Relaxed structures from a DFT study of interstitial H in amorphous InGaZnO4 (cooled at 270 K/ps)

They can include metastable forms and reference structures, such as a clean host or a free molecule. Learned potentials proposed many of the starting structures, and made any amorphous part.

A periodic cell (Ga24HIn24O96Zn24, charge +1), relaxed in HSE06:
169
Lattice="12.9061 0 0 0 12.9061 0 0 0 12.9061" pbc="T T T"
O 4.183 4.242 0.046
Zn 2.846 2.932 0.229
O 2.58 7.106 0.27
Zn 5.609 3.034 0.369
Zn 6.394 7.364 0.409
O 4.329 1.496 0.696
Ga 10.659 10.393 0.721
O 6.08 11.974 0.703
O 11.329 12.065 0.838
O 10.066 4.245 0.858
O 12.149 6.102 1.041
O 7.412 2.797 1.089
In 1.257 5.889 1.217
Zn 10.47 2.325 1.277
O 8.915 10.43 1.295
O 11.612 9.023 1.439
In 8.022 4.755 1.505
Zn 0.817 2.121 1.648
In 3.238 8.492 1.681
O 1.564 10.164 1.659
O 1.793 3.962 1.835
O 5.05 7.424 1.812
O 9.533 0.823 2.136
O 8.212 7.439 2.318
Zn 7.764 1.384 2.411
O 12.025 1.713 2.37
Zn 11.005 5.276 2.37
Ga 8.29 9.241 2.516
Ga 11.161 12.901 2.549
O 2.236 1.106 2.557
Ga 4.205 1.164 2.559
In 1.845 11.995 2.638
Zn 6.037 11.81 2.673
O 1.549 7.516 2.821
O 6.609 9.954 2.9
In 0.115 9.074 2.966
O 12.621 11.69 3.142
O 4.03 12.073 3.052
O 6.026 0.829 3.178
O 4.277 2.948 3.171
O 6.564 5.117 3.18
Ga 5.116 6.294 3.234
O 9.179 4.998 3.306
Ga 2.808 4.03 3.434
O 12.219 4.871 3.826
O 3.755 8.98 3.783
O 3.508 5.719 3.877
Ga 7.87 6.512 3.888
O 11.679 7.699 3.939
Zn 5.933 3.426 4.01
O 9.418 9.76 3.956
O 7.744 2.505 4.087
Ga 5.586 9.019 4.091
O 6.173 7.327 4.438
O 1.734 3.207 4.635
O 10.535 12.474 4.578
Ga 9.016 3.685 4.672
O 7.526 12.173 4.74
O 1.91 12.277 4.736
In 12.533 3.138 4.92
Ga 12.361 6.304 4.923
In 2.471 7.688 4.884
Ga 10.281 8.41 4.872
Zn 1.931 1.338 4.976
O 0.87 9.273 5.017
Ga 9.143 11.309 4.962
O 10.51 2.798 5.15
In 3.875 11.597 5.141
In 12.641 12.24 5.136
Ga 6.835 1.106 5.18
O 9.051 7.106 5.15
O 5.505 10.122 5.595
O 12.9 1.258 5.747
O 5.749 2.664 5.826
O 1.09 6.377 5.798
Zn 10.089 1.091 5.861
O 5.397 12.898 6.001
O 8.357 4.641 6.101
O 11.055 9.267 6.34
O 11.307 6.249 6.441
Ga 6.728 11.398 6.357
O 8.163 1.266 6.543
Ga 12.893 9.643 6.583
O 8.493 10.648 6.59
Ga 9.487 5.972 6.714
Zn 4.445 1.589 6.83
O 2.567 1.094 6.874
O 0.212 3.758 6.933
O 3.123 10.856 6.919
Zn 6.598 3.992 7
O 3.306 7.905 6.958
O 0.037 11.449 7.019
Ga 1.3 5.198 7.206
O 5.816 5.714 7.207
O 10.273 12.891 7.498
In 4.608 9.553 7.56
Zn 1.968 12.153 7.583
O 2.977 4.801 7.744
O 8.851 7.391 7.728
Zn 7.046 6.915 7.929
In 9.596 9.396 7.921
In 1.058 2.024 7.982
Zn 11.968 7.191 8.002
O 5.992 11.029 8.04
Ga 8.748 0.733 8.201
O 0.379 8.825 8.207
In 4.264 6.406 8.333
Zn 11.775 4.035 8.484
O 10.017 4.946 8.478
O 4.534 2.349 8.597
Zn 2.195 8.429 8.554
O 0.193 5.727 8.684
O 5.614 8.117 8.695
O 12.064 2.072 8.768
In 11.864 12.687 8.75
O 7.106 3.592 8.897
O 1.085 0.026 9.143
O 7.332 0.181 9.232
Ga 3.488 3.703 9.19
Ga 8.893 3.71 9.241
O 10.887 8.126 9.25
O 10.933 10.816 9.329
O 9.41 1.982 9.378
O 8.406 9.607 9.638
O 3.34 9.768 9.562
In 6.094 1.789 9.748
O 1.868 3.028 9.671
H 2.881 10.602 9.691
Ga 6.154 11.709 9.71
Zn 9.566 6.758 9.804
O 2.75 7.02 9.791
O 7.594 6.495 9.925
O 4.589 4.931 10.101
In 12.345 9.475 10.211
Zn 11.049 2.05 10.544
In 0.936 6.314 10.511
In 6.865 8.391 10.5
O 5.032 0.057 10.557
Ga 9.624 10.489 10.649
O 11.805 0.216 10.895
In 6.696 4.88 10.884
O 11.764 3.891 10.954
O 5.976 10.382 10.965
O 8.84 4.131 11.078
Zn 0.724 3.387 11.247
Zn 4.237 9.123 11.221
In 0.934 0.097 11.314
O 0.782 10.755 11.274
O 0.114 7.92 11.399
O 6.461 2.781 11.48
O 10.289 6.443 11.621
O 5.159 7.458 11.577
O 8.849 11.784 11.643
O 1.598 5.014 11.918
In 3.725 5.94 11.87
O 10.743 9.633 11.888
Ga 10.416 4.667 11.96
Zn 8.255 2.472 12.168
O 10.027 1.853 12.313
Zn 10.337 12.882 12.293
O 1.206 1.97 12.516
O 7.533 8.675 12.477
In 4.484 12.61 12.511
Ga 1.881 10.506 12.712
In 7.367 10.698 12.714
O 2.416 12.312 12.664
In 11.453 7.659 12.757
O 6.915 5.52 12.894
O 3.547 9.786 12.864

A periodic cell (Ga24HIn24O96Zn24, charge -1), relaxed in r2SCAN:
169
Lattice="12.9061 0 0 0 12.9061 0 0 0 12.9061" pbc="T T T"
O 4.239 4.271 0.011
Zn 2.813 3.059 0.194
Zn 5.569 2.932 0.334
O 2.509 7.126 0.254
Zn 6.386 7.408 0.37
O 2.033 12.263 0.425
O 4.223 1.484 0.688
Ga 10.587 10.387 0.734
O 5.872 11.952 0.68
O 10.064 4.199 0.841
O 11.304 12.042 0.83
O 12.106 6.054 0.992
O 7.388 2.779 1.066
Zn 10.507 2.291 1.265
In 1.219 5.914 1.29
O 8.837 10.502 1.3
In 8.005 4.745 1.475
O 11.531 9.008 1.46
Zn 0.854 2.092 1.639
O 5.024 7.392 1.729
In 3.223 8.495 1.651
O 1.561 9.949 1.746
O 1.812 3.98 1.829
O 9.546 0.819 2.134
O 8.219 7.485 2.305
Zn 7.774 1.357 2.381
O 12.053 1.667 2.364
Zn 10.981 5.269 2.353
Ga 8.239 9.29 2.517
Ga 4.191 1.195 2.568
In 1.841 11.994 2.555
Ga 11.168 12.852 2.565
O 2.225 1.211 2.744
Zn 5.941 11.835 2.656
O 1.462 7.409 2.885
O 6.553 9.994 2.896
In 0.067 9.068 3.007
O 6.045 0.857 3.15
O 4.316 3.003 3.134
O 12.588 11.585 3.127
O 4.018 12.159 3.145
O 6.572 5.173 3.158
Ga 5.114 6.36 3.222
O 9.184 5.022 3.281
Ga 2.83 4.064 3.432
O 3.739 8.881 3.741
O 12.224 4.878 3.779
O 3.539 5.742 3.9
Ga 7.862 6.546 3.864
O 11.614 7.664 3.909
O 7.775 2.534 4.024
Zn 5.973 3.466 3.96
O 9.398 9.775 3.951
Ga 5.53 9.097 4.129
O 6.175 7.396 4.414
Ga 9.045 3.692 4.644
O 10.559 12.476 4.557
O 1.753 3.326 4.673
O 1.833 12.19 4.652
O 7.554 12.208 4.748
Zn 1.935 1.363 4.8
In 12.573 3.15 4.899
Ga 12.371 6.303 4.897
In 2.461 7.641 4.899
Ga 10.24 8.4 4.861
Ga 9.158 11.329 4.976
O 10.548 2.812 5.102
O 0.831 9.193 5.062
Ga 6.901 1.143 5.168
O 9.008 7.105 5.17
In 12.693 12.167 5.163
In 3.774 11.872 5.328
O 5.425 10.211 5.596
O 0.019 1.238 5.714
Zn 10.19 1.103 5.833
O 5.826 2.737 5.777
O 1.078 6.326 5.809
O 5.484 0.077 6.06
O 8.386 4.625 6.09
O 11.02 9.192 6.348
O 11.317 6.223 6.424
Ga 6.709 11.42 6.356
O 8.252 1.381 6.497
O 2.71 1.181 6.597
Ga 12.863 9.594 6.621
O 8.478 10.639 6.583
Ga 9.507 5.951 6.719
Zn 4.483 1.764 6.758
O 0.214 3.691 6.937
Zn 6.657 4.009 6.996
O 3.274 7.881 6.961
O 3.067 10.911 6.981
O 12.774 11.365 7.049
Ga 1.297 5.13 7.201
O 5.824 5.708 7.176
O 10.305 12.868 7.44
In 4.554 9.569 7.582
O 2.989 4.782 7.733
In 1.143 1.812 7.831
O 8.861 7.354 7.755
Zn 7.047 6.908 7.912
In 9.591 9.392 7.928
Zn 11.961 7.139 8.016
O 5.999 11.012 8.039
Ga 8.807 0.747 8.136
O 0.361 8.772 8.248
In 4.251 6.404 8.312
Zn 11.821 3.932 8.477
O 10.068 4.91 8.462
O 4.569 2.352 8.587
Zn 2.202 8.458 8.631
Zn 2.337 11.505 8.602
O 12.151 1.962 8.735
O 0.189 5.675 8.687
O 5.615 8.098 8.658
In 11.914 12.608 8.712
O 7.146 3.585 8.881
O 7.391 0.161 9.12
O 1.135 12.839 9.128
Ga 3.484 3.676 9.184
Ga 8.936 3.691 9.238
O 10.881 8.095 9.264
O 10.88 10.8 9.348
O 9.474 1.965 9.358
O 3.244 9.918 9.437
O 1.871 2.93 9.585
O 8.365 9.598 9.624
In 6.149 1.763 9.721
Ga 6.217 11.704 9.699
Zn 9.537 6.752 9.804
O 2.737 7.005 9.829
O 7.571 6.492 9.927
O 4.592 4.934 10.078
In 12.32 9.466 10.232
Zn 11.117 1.987 10.511
In 0.899 6.291 10.529
In 6.798 8.393 10.496
O 5.244 0.073 10.634
Ga 9.557 10.482 10.666
O 11.86 0.18 10.904
O 11.785 3.855 10.904
In 6.69 4.854 10.877
O 5.947 10.362 10.927
O 8.856 4.107 11.071
Zn 4.091 9.261 11.074
H 2.875 12.816 11.099
Zn 0.761 3.337 11.151
In 1.013 0.092 11.397
O 0.089 7.908 11.433
O 0.712 10.759 11.352
O 6.482 2.776 11.471
O 10.282 6.404 11.599
O 5.071 7.584 11.576
O 8.8 11.808 11.642
In 3.712 5.991 11.842
Ga 10.445 4.625 11.944
O 1.638 4.954 11.882
O 10.679 9.618 11.898
Zn 8.273 2.445 12.162
O 10.049 1.831 12.291
Zn 10.363 12.853 12.254
O 1.205 2.019 12.545
O 7.544 8.71 12.469
In 4.214 12.556 12.465
In 7.251 10.744 12.71
In 11.392 7.653 12.767
O 3.483 9.916 12.784
Ga 1.732 10.468 12.829
O 6.95 5.58 12.858

A periodic cell (Ga24HIn24O96Zn24, charge -1), relaxed in HSE06:
169
Lattice="12.9061 0 0 0 12.9061 0 0 0 12.9061" pbc="T T T"
O 4.263 4.271 0.052
Zn 2.809 3.088 0.182
Zn 5.584 2.923 0.324
O 2.486 7.025 0.325
Zn 6.377 7.391 0.36
O 2.082 12.238 0.418
O 5.822 11.9 0.639
O 4.234 1.488 0.682
Ga 10.565 10.35 0.729
O 10.066 4.188 0.838
O 11.274 12.004 0.835
O 12.121 6.043 1.011
O 7.401 2.777 1.063
Zn 10.503 2.266 1.248
O 8.816 10.468 1.286
In 1.196 5.919 1.444
In 8.005 4.731 1.475
O 11.549 8.997 1.451
Zn 0.864 2.06 1.608
In 3.208 8.466 1.644
O 5.019 7.397 1.726
O 1.808 3.973 1.826
O 1.562 9.953 1.764
O 9.549 0.806 2.146
O 12.06 1.63 2.3
O 8.215 7.498 2.32
Zn 7.78 1.355 2.39
Zn 10.972 5.249 2.358
Ga 8.22 9.297 2.535
Ga 11.171 12.841 2.55
Ga 4.2 1.184 2.559
Zn 5.903 11.816 2.612
In 1.858 11.988 2.556
O 2.235 1.196 2.724
O 1.431 7.436 2.938
O 6.542 9.998 2.919
In 0.055 9.108 3.023
O 6.046 0.828 3.113
O 12.597 11.587 3.131
O 4.314 2.973 3.159
O 6.566 5.172 3.156
Ga 5.104 6.359 3.211
O 4.008 12.155 3.16
O 9.168 5.005 3.271
Ga 2.838 4.041 3.425
O 3.735 8.851 3.733
O 12.229 4.905 3.793
O 3.525 5.729 3.854
Ga 7.849 6.545 3.858
O 11.617 7.705 3.93
O 7.767 2.522 4.035
Zn 5.97 3.462 3.968
O 9.381 9.784 3.963
Ga 5.516 9.09 4.136
O 6.163 7.391 4.405
O 1.733 3.326 4.648
Ga 9.036 3.686 4.648
O 1.836 12.202 4.647
O 10.568 12.467 4.569
Zn 1.92 1.373 4.79
O 7.574 12.231 4.794
In 12.57 3.187 4.934
Ga 12.373 6.338 4.903
In 2.443 7.683 4.921
Ga 10.22 8.406 4.866
Ga 9.167 11.333 5.001
O 10.551 2.816 5.081
O 0.814 9.216 5.079
Ga 6.913 1.153 5.2
O 9.011 7.09 5.155
In 12.703 12.19 5.153
In 3.773 11.893 5.331
O 5.424 10.209 5.598
O 0.01 1.257 5.694
Zn 10.203 1.106 5.836
O 5.835 2.741 5.788
O 1.079 6.346 5.817
O 5.479 0.084 6.049
O 8.395 4.626 6.092
Ga 6.709 11.417 6.348
O 11.318 6.238 6.424
O 10.995 9.192 6.357
O 8.267 1.404 6.513
O 2.702 1.203 6.589
Ga 12.825 9.613 6.626
O 8.476 10.627 6.592
Ga 9.511 5.952 6.718
Zn 4.482 1.767 6.765
O 0.228 3.708 6.946
O 3.288 7.911 6.949
Zn 6.653 4.028 7.006
O 3.091 10.939 6.98
O 12.744 11.384 7.026
Ga 1.296 5.155 7.213
O 5.813 5.721 7.207
O 10.302 12.884 7.463
In 4.562 9.594 7.585
O 8.855 7.352 7.739
In 1.145 1.809 7.83
O 2.984 4.823 7.756
Zn 7.042 6.924 7.927
In 9.576 9.376 7.931
Zn 11.955 7.137 8.033
O 6 11.039 8.033
Ga 8.809 0.767 8.149
O 0.343 8.798 8.247
In 4.248 6.432 8.329
Zn 11.831 3.931 8.484
O 10.081 4.91 8.458
O 4.597 2.389 8.579
Zn 2.194 8.494 8.583
Zn 2.356 11.524 8.605
O 12.165 1.961 8.729
O 0.204 5.694 8.7
O 5.611 8.121 8.659
In 11.911 12.606 8.714
O 7.16 3.605 8.89
O 7.391 0.187 9.132
O 1.123 12.832 9.123
Ga 3.492 3.696 9.18
Ga 8.946 3.709 9.242
O 10.87 8.1 9.268
O 9.481 1.986 9.357
O 3.247 9.934 9.42
O 10.889 10.795 9.363
O 1.9 2.898 9.543
O 8.373 9.572 9.629
In 6.155 1.788 9.716
Ga 6.208 11.728 9.694
Zn 9.534 6.772 9.841
O 2.755 7.076 9.805
O 7.571 6.511 9.941
O 4.592 4.943 10.091
In 12.315 9.462 10.238
Zn 11.114 1.98 10.515
In 0.962 6.314 10.519
In 6.777 8.405 10.494
O 5.241 0.105 10.621
Ga 9.564 10.452 10.666
O 11.87 0.179 10.9
O 11.795 3.832 10.922
In 6.694 4.87 10.873
O 5.944 10.375 10.905
Zn 0.783 3.315 11.103
O 8.869 4.123 11.072
Zn 4.054 9.208 11.051
H 2.871 12.762 11.066
In 1.013 0.067 11.387
O 0.099 7.899 11.412
O 0.697 10.751 11.373
O 6.49 2.796 11.457
O 10.313 6.4 11.621
O 5.06 7.547 11.566
O 8.804 11.771 11.644
O 1.739 4.91 11.744
Ga 10.46 4.62 11.948
In 3.721 5.958 11.886
O 10.678 9.586 11.899
Zn 8.28 2.465 12.155
Zn 10.367 12.832 12.249
O 10.036 1.805 12.284
In 4.212 12.611 12.438
O 1.232 2.001 12.512
O 7.505 8.713 12.453
In 7.24 10.735 12.688
In 11.44 7.636 12.771
O 3.42 9.777 12.775
Ga 1.731 10.454 12.839
O 6.969 5.569 12.858

A periodic cell (Ga24HIn24O96Zn24, charge -1), relaxed in r2SCAN:
169
Lattice="12.9061 0 0 0 12.9061 0 0 0 12.9061" pbc="T T T"
Zn 2.752 2.993 0.219
O 2.517 7.237 0.166
Zn 5.52 3.129 0.324
Zn 6.343 7.399 0.335
O 4.267 1.587 0.552
O 6.301 12.151 0.648
O 9.936 4.386 0.727
Ga 10.665 10.443 0.821
O 12.105 6.105 0.991
Zn 10.581 2.504 1.081
O 7.319 2.866 1.073
O 11.225 12.171 1.051
H 12.133 2.975 1.165
In 1.234 5.953 1.167
O 8.895 10.466 1.334
In 7.969 4.844 1.461
O 11.576 9.028 1.476
O 1.606 10.015 1.522
In 3.224 8.53 1.649
O 5.009 7.406 1.713
Zn 0.636 2.21 1.78
O 1.783 4.034 1.831
O 9.631 1.252 2.207
O 4.017 12.189 2.182
Zn 10.993 5.233 2.301
O 8.201 7.454 2.305
Ga 4.171 1.239 2.4
Zn 7.72 1.456 2.355
In 1.893 12.007 2.413
Ga 8.232 9.261 2.531
O 2.207 1.235 2.562
Zn 5.978 11.85 2.586
Ga 11.024 0.152 2.734
O 1.52 7.476 2.805
O 6.559 10.018 2.93
In 0.142 9.127 3.009
O 4.293 3.021 3.084
O 5.972 0.831 3.202
O 12.437 1.261 3.215
O 6.553 5.213 3.174
Ga 5.108 6.429 3.242
O 12.822 11.297 3.199
O 9.183 4.983 3.266
Ga 2.813 4.103 3.406
O 3.752 8.866 3.734
O 12.138 4.749 3.792
Zn 5.942 3.498 3.928
O 3.547 5.759 3.92
Ga 7.861 6.54 3.89
O 11.697 7.642 3.896
O 7.727 2.521 4.048
O 9.394 9.727 3.966
Ga 5.51 9.16 4.179
O 6.186 7.453 4.428
O 2.114 12.291 4.533
O 10.533 12.431 4.534
O 1.744 3.306 4.64
Ga 9.058 3.654 4.612
Zn 2.01 1.406 4.695
In 12.527 2.951 4.849
Ga 12.365 6.207 4.849
Ga 10.314 8.366 4.838
O 7.543 12.202 4.774
In 2.459 7.629 4.889
Ga 9.127 11.27 4.986
In 12.832 12.257 5.032
O 9.052 7.093 5.148
O 0.916 9.165 5.1
Ga 6.84 1.141 5.156
O 10.492 2.721 5.202
O 1.088 6.257 5.737
O 5.343 10.251 5.66
O 5.799 2.796 5.75
Zn 10.049 1.028 5.908
O 0.156 1.182 5.927
In 3.615 12.113 5.903
O 8.381 4.626 6.037
O 5.487 0.112 6.145
O 11.064 9.191 6.33
O 11.324 6.203 6.387
Ga 6.675 11.421 6.373
O 2.792 1.158 6.582
O 8.123 1.344 6.561
Ga 0.008 9.66 6.598
O 8.422 10.587 6.587
Ga 9.52 5.927 6.691
Zn 4.48 1.971 6.78
O 0.184 3.644 6.916
O 12.75 11.441 6.95
Zn 6.697 4.025 6.974
O 3.28 7.854 6.971
Ga 1.278 5.079 7.143
O 5.835 5.718 7.129
O 2.883 10.824 7.237
O 10.143 12.8 7.499
In 4.533 9.537 7.609
O 2.982 4.739 7.677
O 8.88 7.35 7.721
In 1.133 1.789 7.828
Zn 7.056 6.927 7.858
Zn 12.004 7.177 7.913
In 9.625 9.387 7.9
O 5.906 11.06 8.07
Ga 8.653 0.717 8.213
O 0.406 8.812 8.221
In 4.257 6.369 8.271
Zn 11.79 3.903 8.438
O 10.026 4.872 8.414
O 0.17 5.675 8.613
O 5.638 8.088 8.649
Zn 2.216 8.408 8.649
In 11.882 12.611 8.637
O 12.118 1.89 8.74
O 4.412 2.307 8.659
O 7.06 3.55 8.866
Zn 2.304 11.361 8.997
Ga 3.388 3.708 9.204
Ga 8.859 3.677 9.191
O 10.931 8.087 9.199
O 1.19 12.863 9.24
O 7.247 0.192 9.286
O 9.414 1.961 9.329
O 10.942 10.784 9.295
O 1.759 2.995 9.576
O 8.469 9.566 9.648
O 3.303 9.798 9.557
Zn 9.557 6.764 9.713
In 5.943 1.734 9.837
O 2.705 6.91 9.802
Ga 6.043 11.723 9.755
O 7.586 6.484 9.868
O 4.562 4.929 10.043
In 12.356 9.439 10.177
Zn 11.032 1.97 10.483
In 0.812 6.275 10.47
In 6.877 8.384 10.468
Ga 9.658 10.515 10.649
O 4.899 12.884 10.693
O 11.702 3.866 10.825
In 6.657 4.879 10.814
O 11.751 0.141 10.914
O 8.794 4.134 11.014
O 6.036 10.349 10.951
Zn 4.235 9.226 11.134
O 0.857 10.736 11.129
Zn 0.665 3.369 11.195
In 0.873 0.169 11.382
O 0.097 7.915 11.418
O 6.418 2.818 11.474
O 10.305 6.49 11.513
O 5.125 7.536 11.529
O 8.88 11.816 11.627
Ga 10.376 4.709 11.843
In 3.657 6.026 11.776
O 1.515 5.011 11.904
O 10.782 9.724 11.935
O 9.955 1.848 12.247
Zn 8.198 2.499 12.171
Zn 10.339 12.889 12.349
O 1.158 2.004 12.488
O 7.576 8.66 12.469
Ga 1.881 10.464 12.621
In 7.399 10.704 12.684
O 6.845 5.554 12.822
In 11.396 7.7 12.765
O 3.685 10.052 12.779
In 4.37 12.426 12.777
O 4.088 4.33 12.893
O 2.155 12.317 12.883

A periodic cell (Ga24HIn24O96Zn24, charge -1), relaxed in HSE06:
169
Lattice="12.9061 0 0 0 12.9061 0 0 0 12.9061" pbc="T T T"
Zn 2.748 2.986 0.22
O 2.519 7.2 0.175
Zn 5.523 3.144 0.3
Zn 6.324 7.381 0.321
O 4.28 1.602 0.564
O 6.28 12.119 0.628
O 9.936 4.39 0.723
Ga 10.651 10.424 0.83
O 12.118 6.112 1
Zn 10.569 2.503 1.072
O 7.318 2.876 1.067
O 11.188 12.153 1.084
H 12.137 2.965 1.167
In 1.235 5.945 1.166
O 8.88 10.432 1.328
In 7.969 4.84 1.459
O 11.594 9.025 1.471
O 1.614 10.049 1.52
In 3.218 8.524 1.632
O 4.999 7.404 1.71
Zn 0.63 2.189 1.797
O 1.786 4.037 1.825
O 9.617 1.265 2.211
O 4.009 12.195 2.17
Zn 10.996 5.232 2.302
O 8.195 7.454 2.312
Ga 4.166 1.232 2.401
Zn 7.705 1.473 2.36
O 2.196 1.202 2.548
Ga 8.214 9.255 2.544
In 1.917 11.979 2.466
Zn 5.955 11.835 2.565
Ga 10.992 0.166 2.744
O 1.52 7.492 2.792
In 0.148 9.126 3.01
O 6.551 10.015 2.95
O 4.269 2.994 3.119
O 5.971 0.819 3.197
O 12.419 1.242 3.231
O 6.544 5.206 3.168
Ga 5.102 6.427 3.233
O 12.865 11.274 3.236
O 9.167 4.97 3.256
Ga 2.805 4.102 3.403
O 3.754 8.844 3.729
O 12.115 4.755 3.815
Zn 5.928 3.494 3.936
O 3.542 5.753 3.903
Ga 7.853 6.534 3.885
O 11.701 7.656 3.908
O 9.378 9.72 3.977
O 7.716 2.517 4.059
Ga 5.504 9.145 4.19
O 6.183 7.439 4.418
O 10.52 12.42 4.531
O 1.71 3.305 4.609
Ga 9.05 3.652 4.61
O 2.129 12.311 4.561
Zn 1.994 1.417 4.701
Ga 10.308 8.362 4.843
O 7.543 12.2 4.799
In 12.51 2.96 4.863
Ga 12.365 6.218 4.855
In 2.454 7.637 4.886
Ga 9.12 11.259 4.996
In 12.823 12.277 5.028
O 9.056 7.078 5.135
O 0.911 9.146 5.112
Ga 6.835 1.137 5.164
O 10.483 2.713 5.188
O 1.095 6.254 5.728
O 5.37 10.212 5.682
O 5.806 2.795 5.761
Zn 10.032 1.022 5.903
O 0.162 1.193 5.922
O 8.397 4.624 6.043
In 3.596 12.157 5.951
O 5.473 0.105 6.133
O 11.053 9.189 6.334
O 11.326 6.221 6.389
Ga 6.672 11.411 6.372
O 2.787 1.19 6.598
O 8.12 1.332 6.565
Ga 12.899 9.664 6.593
O 8.43 10.589 6.602
Ga 9.526 5.931 6.691
Zn 4.486 1.982 6.796
O 0.187 3.651 6.92
O 12.735 11.446 6.929
Zn 6.704 4.04 6.975
O 3.292 7.865 6.968
Ga 1.276 5.088 7.145
O 5.836 5.726 7.147
O 2.903 10.833 7.246
O 10.15 12.817 7.514
In 4.543 9.546 7.613
O 2.981 4.758 7.679
O 8.879 7.352 7.71
In 1.123 1.798 7.829
Zn 7.053 6.943 7.869
Zn 12.004 7.184 7.923
In 9.62 9.379 7.902
O 5.9 11.082 8.069
Ga 8.661 0.73 8.218
O 0.403 8.83 8.222
In 4.257 6.381 8.267
Zn 11.795 3.902 8.446
O 10.034 4.877 8.413
O 0.183 5.69 8.616
Zn 2.219 8.415 8.626
In 11.882 12.608 8.638
O 12.127 1.88 8.739
O 4.438 2.327 8.668
O 5.635 8.1 8.652
O 7.074 3.565 8.867
Zn 2.304 11.355 9.002
Ga 3.397 3.719 9.194
Ga 8.867 3.694 9.195
O 10.927 8.1 9.199
O 1.181 12.855 9.231
O 7.259 0.206 9.29
O 9.42 1.981 9.32
O 10.951 10.787 9.309
O 1.773 2.995 9.553
O 3.303 9.796 9.553
Zn 9.558 6.783 9.732
O 8.481 9.548 9.655
In 5.963 1.746 9.832
O 2.713 6.919 9.789
Ga 6.055 11.735 9.753
O 7.589 6.497 9.878
O 4.563 4.938 10.038
In 12.359 9.443 10.178
Zn 11.025 1.963 10.488
In 0.838 6.291 10.46
In 6.869 8.39 10.467
O 4.928 0.001 10.687
Ga 9.668 10.493 10.654
O 11.697 3.853 10.831
In 6.659 4.891 10.806
O 11.765 0.145 10.92
O 6.04 10.356 10.936
O 8.801 4.147 11.014
Zn 4.234 9.212 11.128
O 0.844 10.726 11.144
Zn 0.674 3.37 11.178
In 0.885 0.169 11.358
O 0.092 7.908 11.396
O 6.426 2.834 11.456
O 10.325 6.493 11.526
O 5.125 7.513 11.51
O 8.892 11.785 11.638
Ga 10.382 4.715 11.841
In 3.656 6.019 11.771
O 1.512 5.014 11.876
O 10.784 9.71 11.945
O 9.946 1.831 12.248
Zn 8.203 2.521 12.171
Zn 10.348 12.876 12.35
O 1.165 1.994 12.459
O 7.543 8.661 12.459
Ga 1.902 10.476 12.615
In 7.398 10.693 12.675
O 6.849 5.537 12.82
In 11.425 7.698 12.765
O 3.666 9.97 12.792
O 2.234 12.319 12.775
In 4.386 12.478 12.753
O 4.079 4.327 12.871
